Relaxed structures from a DFT study of Ga on As's site at the Ga core of the 90° Shockley partial in GaAs (F-43m)

They can include metastable forms and reference structures, such as a clean host or a free molecule. Learned potentials proposed many of the starting structures, and made any amorphous part.

The defect in the dipole's cell (As287Ga289, charge -1, net moment 1 μB), relaxed in r2SCAN:
576
Lattice="19.6274 -19.6999 0.0151 21.968 19.6999 -0.0305 0 0 16.0337" pbc="T T T"
As 20.462 -16.829 0.019
Ga 22.754 -16.002 0.015
As 15.69 -13.537 0.016
As 22.641 -13.544 0.01
Ga 18.01 -12.712 0.015
Ga 24.926 -12.695 0.009
As 10.983 -10.269 0.019
As 17.971 -10.251 0.014
As 24.887 -10.247 0.006
Ga 20.29 -9.436 0.01
As 20.317 -6.976 0.013
As 27.201 -6.985 0
Ga 22.634 -6.155 0.006
Ga 29.505 -6.19 0.012
Ga 8.597 -6.135 0.013
Ga 15.683 -6.126 0.019
As 15.785 -3.663 0.038
As 22.748 -3.695 0.005
As 29.563 -3.735 -0.002
Ga 3.814 -2.883 0.008
Ga 18.147 -2.862 0.023
Ga 1.158 0.413 0.035
Ga 20.786 0.419 0.019
As 35.462 2.82 0.011
As 21.12 2.866 0.009
As 14.359 3.004 -0.002
Ga 23.458 3.7 -0.002
Ga 37.775 3.705 -0.003
Ga 16.636 3.759 0.008
As 30.605 6.09 0.02
As 16.71 6.195 0.007
As 23.575 6.155 -0.001
Ga 32.945 6.944 -0.003
Ga 19.003 6.997 0.001
Ga 25.909 6.964 0
As 19.022 9.444 0.004
As 25.945 9.425 -0.003
Ga 14.433 10.223 0.021
Ga 28.273 10.244 0.005
Ga 21.32 10.262 -0.005
As 21.282 12.716 -0.006
As 28.247 12.708 -0.012
Ga 16.692 13.479 -0.009
Ga 23.584 13.534 -0.012
As 23.479 15.989 -0.019
Ga 18.86 16.802 -0.014
As 3.493 -0.426 0.065
As 18.443 -0.413 0.067
Ga 30.598 3.604 0.063
As 14.406 12.659 0.057
Ga 31.879 -3.007 0.185
Ga 13.827 0.63 0.265
As 32.444 -0.62 0.676
Ga 11.577 0.624 1.253
As 34.719 -0.607 1.761
As 12.169 -3.562 1.921
As 28.767 -0.474 1.919
Ga 24.3 0.421 1.933
As 10.994 2.98 1.856
As 17.002 -16.821 2.022
Ga 19.308 -15.991 2.021
As 19.182 -13.537 2.016
As 26.074 -13.54 1.996
Ga 14.476 -12.752 2.02
Ga 21.488 -12.72 2.011
As 14.466 -10.27 2.014
As 21.443 -10.264 2.01
As 28.312 -10.257 1.992
Ga 30.618 -9.495 1.998
Ga 9.816 -9.413 2.024
Ga 16.798 -9.433 2.02
Ga 23.745 -9.439 2.009
As 30.604 -7.071 2.002
As 16.828 -6.963 2.029
As 23.766 -6.986 2.007
As 9.822 -6.93 2.011
Ga 19.165 -6.153 2.019
Ga 26.069 -6.172 2
Ga 12.162 -6.041 1.955
As 5.016 -3.7 2.015
As 19.281 -3.692 2.028
As 26.156 -3.717 1.992
Ga 35.108 -3.024 2.01
Ga 7.338 -2.857 2.04
Ga 21.619 -2.863 2.006
Ga 28.463 -2.93 1.997
Ga 14.591 -2.79 2.017
As 21.938 -0.414 1.996
Ga 4.684 0.411 2.05
Ga 39.295 0.425 1.991
As 4.287 2.861 2
As 17.68 2.865 2.023
As 24.625 2.865 1.988
Ga 34.164 3.561 2.009
Ga 6.56 3.708 1.965
Ga 19.992 3.692 2.015
Ga 27.006 3.655 1.991
Ga 13.224 3.866 1.96
As 27.085 6.124 1.996
As 34.106 6.063 1.996
As 20.115 6.15 2.008
As 13.278 6.276 1.996
Ga 29.436 6.927 2.03
Ga 8.719 7.011 1.953
Ga 15.583 7.008 2.01
Ga 22.426 6.977 2.004
As 15.586 9.44 2.022
As 22.465 9.435 2.003
As 29.459 9.411 2.008
Ga 17.876 10.257 2.01
Ga 24.781 10.254 2
As 17.833 12.703 2.011
As 24.754 12.714 1.994
Ga 20.121 13.529 2
Ga 27.072 13.539 1.995
As 20.012 15.981 1.993
Ga 22.296 16.814 1.985
As 21.993 19.273 1.992
Ga 32.892 -6.293 2.104
As 7.067 -0.392 2.122
Ga 17.339 0.411 2.099
As 31.709 2.763 2.118
As 32.854 -3.867 2.212
As 14.988 -0.355 2.186
Ga 31.025 0.383 2.391
Ga 11.065 -0.358 3.458
As 38.09 -0.429 3.933
Ga 27.638 0.392 3.893
Ga 35.696 0.403 3.928
Ga 9.924 3.808 3.901
As 20.471 -16.829 4.021
Ga 22.766 -16.005 4.014
As 15.683 -13.55 4.019
As 22.637 -13.553 4.013
Ga 18.005 -12.723 4.017
Ga 24.929 -12.735 4.003
As 10.98 -10.278 4.026
As 17.97 -10.263 4.017
As 24.872 -10.287 4.007
Ga 27.163 -9.477 3.999
Ga 13.301 -9.396 4.008
Ga 20.289 -9.445 4.013
As 20.319 -6.987 4.014
As 27.154 -7.044 4.003
As 13.312 -6.908 3.987
Ga 29.462 -6.33 4.005
Ga 22.632 -6.159 4.008
Ga 8.626 -6.108 4.021
Ga 15.663 -6.105 4.03
As 29.451 -3.918 3.986
As 22.743 -3.703 4.003
As 36.228 -3.749 4.044
As 8.607 -3.646 4.018
As 15.74 -3.636 4.04
Ga 3.802 -2.893 4.016
Ga 18.123 -2.852 4.027
Ga 25.057 -2.879 3.991
Ga 10.966 -2.729 3.953
As 3.495 -0.434 4.006
As 25.329 -0.426 3.969
Ga 1.165 0.415 4.003
Ga 20.822 0.416 4.027
Ga 8.405 0.519 4.043
As 28.145 2.817 4.016
As 35.425 2.85 4.002
As 7.69 2.908 3.978
As 14.248 2.937 3.98
As 21.134 2.865 4.009
Ga 16.567 3.7 4.019
Ga 23.471 3.69 3.997
Ga 37.764 3.691 3.986
As 23.584 6.15 4.001
As 9.872 6.238 3.953
As 16.675 6.157 4.019
Ga 32.944 6.93 4.01
Ga 12.153 7.046 4.003
Ga 18.977 6.972 4.012
Ga 25.916 6.962 3.999
As 19.01 9.426 4.012
As 25.952 9.426 4
As 12.134 9.467 4.008
Ga 14.446 10.214 4.036
Ga 21.309 10.253 4.008
Ga 28.281 10.251 4.007
As 21.274 12.709 4.005
As 28.269 12.721 3.996
Ga 16.688 13.503 4.023
Ga 23.577 13.528 3.998
As 23.469 15.983 3.99
Ga 18.851 16.82 3.99
As 18.461 -0.406 4.091
Ga 13.653 0.528 4.128
Ga 30.572 3.605 4.115
As 30.595 6.088 4.062
As 14.422 12.637 4.072
Ga 31.666 -3.043 4.211
As 31.137 -0.639 4.685
As 28.848 -0.633 5.747
Ga 10.923 0.642 5.666
As 7.004 -0.39 5.936
As 16.977 -16.827 6.023
Ga 19.291 -16.004 6.019
As 19.171 -13.547 6.023
As 26.076 -13.534 6.008
Ga 14.511 -12.712 6.024
Ga 21.479 -12.731 6.017
As 21.433 -10.274 6.018
As 28.313 -10.257 6.003
As 14.484 -10.243 6.009
Ga 23.734 -9.452 6.008
Ga 30.612 -9.47 6.03
Ga 9.818 -9.422 6.035
Ga 16.812 -9.426 6.019
As 16.844 -6.965 6.014
As 23.747 -7.001 6.012
As 30.597 -7.046 6.035
As 9.82 -6.939 6.027
Ga 19.176 -6.154 6.017
Ga 26.05 -6.205 6.008
Ga 12.161 -6.067 6.011
As 26.108 -3.759 6.003
As 5.014 -3.705 6.018
As 19.294 -3.698 6.012
As 12.178 -3.589 5.967
Ga 28.41 -3.035 5.972
Ga 7.33 -2.852 5.996
Ga 21.631 -2.869 6.009
Ga 35.059 -2.916 6.033
As 34.752 -0.46 5.975
As 21.955 -0.421 6.015
Ga 4.652 0.41 5.973
Ga 24.28 0.43 5.993
Ga 39.258 0.415 5.954
As 4.293 2.864 5.994
As 17.676 2.867 6.023
As 24.611 2.873 6.007
As 10.984 3.048 5.968
Ga 6.566 3.718 5.989
Ga 19.998 3.686 6.01
Ga 26.974 3.683 5.997
Ga 34.24 3.676 6.044
Ga 13.276 3.819 6.011
As 20.117 6.148 6.013
As 27.074 6.144 6.01
As 34.158 6.14 6.014
As 13.275 6.244 6.011
Ga 8.725 7.008 5.967
Ga 15.578 7.002 6.029
Ga 22.431 6.972 6.006
Ga 29.422 6.952 6.046
As 15.584 9.436 6.043
As 22.468 9.432 6.009
As 29.454 9.426 6.02
Ga 24.785 10.249 6.005
Ga 17.876 10.252 6.018
As 17.838 12.696 6.02
As 24.756 12.711 6.001
Ga 20.12 13.541 6.006
Ga 27.074 13.534 5.997
As 20.013 15.996 5.998
Ga 22.299 16.825 5.992
As 21.998 19.283 5.964
Ga 32.894 -6.276 6.083
Ga 14.573 -2.768 6.052
Ga 17.236 0.425 6.069
As 31.903 2.829 6.123
As 32.85 -3.852 6.15
As 14.804 -0.3 6.176
Ga 32.469 0.433 6.406
As 10.267 -0.414 7.773
Ga 10.852 -2.833 7.92
As 25.481 -0.425 7.933
Ga 27.883 0.405 7.882
As 20.465 -16.832 8.018
Ga 22.758 -16.01 8.01
As 22.64 -13.552 8.015
As 15.687 -13.541 8.031
Ga 18.006 -12.716 8.03
Ga 24.922 -12.701 8
As 10.984 -10.274 8.042
As 17.969 -10.254 8.027
As 24.878 -10.255 8.01
Ga 13.315 -9.429 8.02
Ga 20.288 -9.438 8.023
Ga 27.175 -9.443 8.005
As 13.348 -6.957 7.993
As 20.316 -6.978 8.026
As 27.179 -7.003 8.015
Ga 22.633 -6.157 8.02
Ga 29.479 -6.218 8.032
Ga 8.604 -6.135 8.03
Ga 15.689 -6.134 8.018
As 29.512 -3.779 8.015
As 36.212 -3.754 8.025
As 8.523 -3.674 8.028
As 15.8 -3.672 8.001
As 22.746 -3.696 8.018
Ga 3.83 -2.87 8.026
Ga 18.162 -2.865 8.017
Ga 25.067 -2.867 8.006
As 3.562 -0.409 8.014
As 18.486 -0.417 8.008
As 38.214 -0.431 7.982
Ga 1.189 0.412 7.999
Ga 7.959 0.413 8.024
Ga 20.818 0.419 7.997
Ga 35.882 0.356 7.994
As 28.184 2.844 7.976
As 35.452 2.814 8.027
As 7.66 2.884 8.002
As 21.131 2.868 8.016
As 14.372 3.022 8.03
Ga 23.466 3.701 8.01
Ga 37.76 3.698 8.011
Ga 9.887 3.816 7.994
Ga 16.65 3.769 8.035
As 30.605 6.089 8.043
As 9.849 6.241 7.983
As 16.719 6.204 8.032
As 23.58 6.157 8.015
Ga 32.947 6.937 8.024
Ga 12.146 7.02 8.016
Ga 19.011 7.005 8.021
Ga 25.913 6.966 8.016
As 12.136 9.443 8.012
As 25.949 9.428 8.015
As 19.027 9.452 8.022
Ga 14.434 10.236 8.047
Ga 28.277 10.247 8.024
Ga 21.325 10.272 8.013
As 21.287 12.726 8.009
As 28.253 12.713 8.011
Ga 16.68 13.506 8.017
Ga 23.591 13.545 8.005
As 23.49 16.002 7.996
Ga 18.843 16.811 8.003
Ga 30.596 3.603 8.09
As 14.4 12.67 8.082
Ga 31.799 -3.002 8.179
Ga 13.893 0.636 8.321
As 32.286 -0.653 8.578
Ga 11.691 0.628 9.423
As 12.251 -3.59 9.888
As 34.692 -0.515 9.925
Ga 24.304 0.42 9.948
As 17.001 -16.825 10.031
Ga 19.304 -15.994 10.026
As 19.183 -13.539 10.027
As 26.055 -13.503 10.001
Ga 14.478 -12.757 10.039
Ga 21.487 -12.722 10.02
As 14.47 -10.273 10.031
As 21.44 -10.266 10.024
As 28.306 -10.237 10.011
Ga 30.616 -9.481 10.025
Ga 9.821 -9.405 10.047
Ga 16.801 -9.433 10.034
Ga 23.742 -9.442 10.019
As 30.606 -7.059 10.023
As 16.831 -6.962 10.038
As 23.758 -6.988 10.023
As 9.833 -6.913 10.032
Ga 19.168 -6.151 10.032
Ga 26.06 -6.173 10.016
Ga 12.184 -6.071 9.969
As 5.038 -3.678 10.039
As 19.285 -3.689 10.035
As 26.143 -3.719 10.015
Ga 21.624 -2.861 10.02
Ga 28.448 -2.933 10.017
Ga 35.107 -2.913 10.04
Ga 14.686 -2.812 10.007
As 28.736 -0.478 9.965
As 21.942 -0.411 10.001
Ga 39.319 0.42 9.983
As 4.255 2.863 10.009
As 10.988 2.948 9.954
As 17.721 2.874 10.034
As 24.63 2.867 10.003
Ga 34.18 3.543 10.04
Ga 20.021 3.702 10.028
Ga 27.009 3.657 10.008
Ga 6.501 3.757 9.975
Ga 13.228 3.843 10.007
As 27.089 6.128 10.014
As 34.11 6.051 10.02
As 20.131 6.159 10.024
As 13.279 6.26 10.031
Ga 8.704 7.037 9.978
Ga 15.583 7.006 10.035
Ga 22.439 6.987 10.021
As 15.585 9.44 10.044
As 22.475 9.445 10.019
As 29.465 9.418 10.029
Ga 17.874 10.261 10.026
Ga 24.791 10.268 10.017
As 17.833 12.707 10.023
As 24.767 12.728 10.012
Ga 20.121 13.535 10.014
Ga 27.086 13.561 10.016
As 20.014 15.985 10.002
Ga 22.296 16.818 9.994
As 22.02 19.278 9.966
Ga 32.887 -6.248 10.122
Ga 7.361 -2.806 10.066
As 15.215 -0.4 10.098
Ga 4.681 0.415 10.051
Ga 17.498 0.414 10.062
As 31.718 2.743 10.133
Ga 29.441 6.929 10.053
As 32.857 -3.821 10.203
As 7.062 -0.346 10.158
Ga 31.014 0.361 10.372
As 11.794 -0.383 11.688
Ga 11.195 -2.771 11.942
Ga 27.614 0.397 11.925
Ga 35.851 0.401 11.9
As 20.453 -16.83 12.034
Ga 22.742 -16 12.032
As 15.697 -13.544 12.037
As 22.627 -13.548 12.028
Ga 18.014 -12.716 12.033
Ga 24.915 -12.722 12.022
As 10.985 -10.277 12.044
As 17.975 -10.255 12.035
As 24.867 -10.276 12.025
Ga 27.155 -9.461 12.016
Ga 13.308 -9.4 12.027
Ga 20.293 -9.44 12.031
As 20.317 -6.98 12.034
As 27.152 -7.032 12.021
As 13.325 -6.912 12.01
Ga 29.462 -6.317 12.022
Ga 22.631 -6.157 12.028
Ga 15.677 -6.112 12.046
Ga 8.678 -6.016 12.041
As 29.458 -3.907 12.004
As 22.737 -3.699 12.027
As 36.243 -3.744 12.037
As 8.705 -3.507 12.04
Ga 3.794 -2.886 12.029
Ga 25.052 -2.878 12.017
Ga 18.149 -2.85 12.045
As 3.467 -0.429 12.001
As 25.308 -0.424 12.001
As 38.214 -0.422 11.988
Ga 1.151 0.415 12
Ga 20.854 0.419 12.048
As 28.145 2.818 12.036
As 35.456 2.844 12.032
As 14.294 2.878 11.989
As 21.151 2.871 12.027
As 7.584 3.005 11.997
Ga 16.587 3.693 12.03
Ga 23.484 3.699 12.014
Ga 37.777 3.698 12.005
Ga 9.862 3.825 11.963
As 16.685 6.148 12.034
As 23.596 6.161 12.018
As 9.851 6.254 11.967
Ga 32.948 6.929 12.025
Ga 12.142 7.038 12.029
Ga 18.984 6.97 12.026
Ga 25.929 6.98 12.015
As 19.012 9.423 12.024
As 12.133 9.463 12.028
As 25.972 9.451 12.016
Ga 21.311 10.254 12.022
Ga 28.305 10.29 12.024
As 21.274 12.708 12.017
As 28.31 12.774 12.014
Ga 16.691 13.511 12.033
Ga 23.576 13.529 12.012
As 23.464 15.983 12.002
Ga 18.871 16.823 12.009
As 15.77 -3.644 12.062
As 18.509 -0.405 12.11
Ga 14.078 0.402 12.093
Ga 30.582 3.586 12.127
As 30.602 6.078 12.081
Ga 14.44 10.223 12.052
As 14.423 12.651 12.08
Ga 31.677 -3.031 12.214
Ga 8.093 0.613 12.241
As 31.168 -0.63 12.724
Ga 10.309 0.605 13.306
As 28.863 -0.616 13.762
As 34.842 -0.46 13.937
As 10.948 2.925 13.925
As 16.989 -16.826 14.048
Ga 19.296 -15.997 14.046
As 19.177 -13.54 14.043
As 26.053 -13.505 14.039
Ga 14.519 -12.709 14.039
Ga 21.483 -12.725 14.04
As 21.436 -10.268 14.039
As 14.488 -10.241 14.03
As 28.308 -10.239 14.017
Ga 30.611 -9.461 14.044
Ga 9.82 -9.408 14.045
Ga 16.816 -9.42 14.04
Ga 23.738 -9.448 14.033
As 16.842 -6.957 14.044
As 23.753 -6.996 14.034
As 30.606 -7.034 14.047
As 9.83 -6.918 14.042
Ga 26.056 -6.195 14.029
Ga 12.175 -6.064 14.032
Ga 19.175 -6.148 14.041
As 5.005 -3.711 14.025
As 19.289 -3.691 14.048
As 26.123 -3.75 14.025
As 12.226 -3.578 14.035
Ga 28.426 -3.016 13.989
Ga 21.626 -2.865 14.037
Ga 35.095 -2.922 14.028
Ga 7.311 -2.824 14.017
As 6.762 -0.411 14.034
Ga 4.487 0.405 14.042
Ga 24.26 0.434 14.026
Ga 39.337 0.422 13.987
As 4.245 2.87 14.022
As 17.693 2.867 14.041
As 24.609 2.877 14.029
Ga 13.234 3.725 13.997
Ga 20.008 3.689 14.028
Ga 26.973 3.69 14.013
Ga 6.505 3.753 14.028
As 20.122 6.149 14.029
As 34.165 6.144 14.03
As 13.261 6.175 14.011
As 27.076 6.151 14.027
Ga 8.707 7.027 13.979
Ga 15.557 6.974 14.036
Ga 22.434 6.974 14.022
As 22.469 9.432 14.024
As 29.459 9.434 14.035
Ga 17.87 10.235 14.029
Ga 24.785 10.249 14.02
As 17.84 12.679 14.024
As 24.753 12.708 14.015
Ga 20.121 13.529 14.023
Ga 27.069 13.535 14.01
As 20.019 15.983 14.015
Ga 22.302 16.819 14.011
As 22.045 19.283 14.001
Ga 32.903 -6.265 14.097
Ga 14.629 -2.783 14.089
As 21.935 -0.415 14.062
Ga 17.31 0.421 14.11
As 31.927 2.814 14.147
Ga 34.262 3.682 14.051
Ga 29.425 6.956 14.056
As 15.575 9.416 14.051
As 32.875 -3.835 14.157
As 14.926 -0.331 14.244
Ga 32.592 0.43 14.411
As 10.199 -0.396 15.569
Ga 10.822 -2.779 15.947
Ga 27.877 0.411 15.888
Ga 35.947 0.38 15.92
Ga 9.869 3.8 15.924
Ga 13.314 -9.421 16.037
Ga 27.185 -9.432 16.027
As 13.343 -6.948 16.022
As 36.233 -3.782 16.023
As 8.511 -3.679 16.032
Ga 25.069 -2.864 16.023
As 25.477 -0.422 15.953
As 38.255 -0.433 15.999
Ga 7.921 0.365 16.014
As 28.184 2.849 15.99
As 7.649 2.855 15.991
As 9.841 6.229 15.971
Ga 12.139 7.002 16.004
As 12.135 9.43 16.016
